Relaxed structures: P63/mmc Ti2AlN(10-10) on F-43m AlSb(110)

2 cells of Ti2AlN(10-10) on 3 of AlSb(110), with [1-210] along [001]; the film is strained by +3.6% and −3.9% in the plane and +0.8% along its normal. The learned potential PET-MAD placed the film on the substrate, for up to three pairs of terminations. DFT then relaxed up to 6 Å on each side of the interface, with the rest of the substrate held and the rest of the film rigid, and the same atoms of each slab alone.

The strained slab of P63/mmc Ti2AlN(10-10) alone (20 Al, 20 N and 40 Ti atoms), relaxed in r2SCAN+rVV10:
80
Lattice="0 6.1652 0 -13.0783 0 0 0 0 26.88" pbc="T T F"
Al -8.742 1.452 6.764
Al -8.742 4.534 6.764
Ti -10.942 2.993 7.543
Ti -6.543 2.993 7.543
Ti -10.942 6.076 7.543
Ti -6.543 6.075 7.543
N -12.125 1.452 8.195
N -5.36 1.451 8.196
N -12.125 4.534 8.196
N -5.36 4.534 8.196
Ti -4.344 2.993 9.141
Ti -0.062 2.993 9.141
Ti -4.344 6.075 9.141
Ti -0.062 6.076 9.141
Al -8.742 2.993 9.213
Al -8.742 6.075 9.213
Ti -10.898 1.452 9.986
Ti -6.587 1.451 9.987
Al -2.203 1.452 10.045
Ti -10.898 4.535 9.986
Ti -6.587 4.534 9.987
Al -2.203 4.534 10.045
N -12.037 2.993 10.85
N -12.037 6.076 10.85
N -5.448 2.992 10.85
N -5.448 6.075 10.85
Al -8.742 1.452 11.719
Ti -4.347 1.451 11.736
Ti -0.059 1.451 11.736
Al -8.742 4.534 11.719
Ti -4.347 4.534 11.736
Ti -0.059 4.533 11.736
Ti -10.892 2.997 12.559
Ti -6.593 2.989 12.559
Al -2.203 2.993 12.557
Ti -10.892 6.079 12.559
Ti -6.593 6.072 12.559
Al -2.203 6.075 12.557
N -5.472 1.448 13.443
N -12.012 1.455 13.442
N -12.012 4.538 13.442
N -5.472 4.531 13.443
Al -8.742 2.997 14.319
Ti -4.353 3.003 14.306
Ti -0.054 2.975 14.307
Al -8.742 6.079 14.319
Ti -4.353 6.086 14.306
Ti -0.054 6.057 14.307
Ti -6.591 1.449 15.149
Ti -10.894 1.451 15.149
Ti -10.894 4.533 15.149
Ti -6.591 4.532 15.149
Al -2.202 1.449 15.172
Al -2.202 4.532 15.172
N -11.986 2.991 16.026
N -5.5 2.993 16.026
N -11.986 6.074 16.026
N -5.5 6.075 16.026
Al -8.742 1.457 16.831
Al -8.742 4.539 16.831
Ti -0.028 1.446 16.893
Ti -4.376 1.452 16.892
Ti -4.376 4.534 16.892
Ti -0.028 4.529 16.893
Ti -6.631 2.994 17.748
Al -2.201 2.991 17.674
Ti -6.631 6.076 17.748
Al -2.201 6.073 17.674
Ti -10.851 2.992 17.75
Ti -10.851 6.074 17.75
N -11.911 1.451 18.683
N -5.574 1.453 18.685
N -11.911 4.533 18.683
N -5.574 4.535 18.685
Ti -13.057 2.991 19.316
Ti -4.428 2.991 19.318
Ti -13.057 6.074 19.316
Ti -4.428 6.073 19.318
Al -2.206 1.449 20.034
Al -2.206 4.532 20.034
